Relaxed surfaces of Zr2CuGe2 (C2/m)

Miller indices refer to the conventional cell with roughly a = 10.2 Å, b = 3.9 Å, c = 9.8 Å, beta = 117.2°. A slab's termination, or an adsorbate's site, needn't be the most stable one. Unless it was free, the lattice is the bulk crystal's, which may come from another functional.

A (001) slab with CO added as an adsorbate (CCu4Ge8OZr8), relaxed in RPBE with the first 10 atoms held:
22
Lattice="1.9788 5.1455 0 -5.9365 5.1455 0 0 0 22.6187" pbc="T T F"
Ge -3.958 6.171 6.331
Ge 0 6.171 6.331
Cu 0 2.126 7.119
Cu -1.979 7.272 7.119
Zr -1.979 4.357 7.186
Zr -3.958 9.503 7.186
Ge -3.958 3.707 9.021
Ge 0 3.707 9.021
Zr -3.958 6.533 9.196
Zr 0 6.533 9.196
Zr -1.994 4.392 10.907
Zr -3.946 9.538 10.905
Ge -0.017 2.066 11.11
Ge -1.961 7.213 11.117
Zr -3.959 6.59 12.929
Cu -3.97 3.66 13.001
Cu 0.01 3.67 12.97
Zr 0.001 6.604 13.082
Ge -1.983 4.722 13.76
Ge -3.954 9.893 13.77
C 0.005 6.845 15.359
O -1.971 1.805 16.508
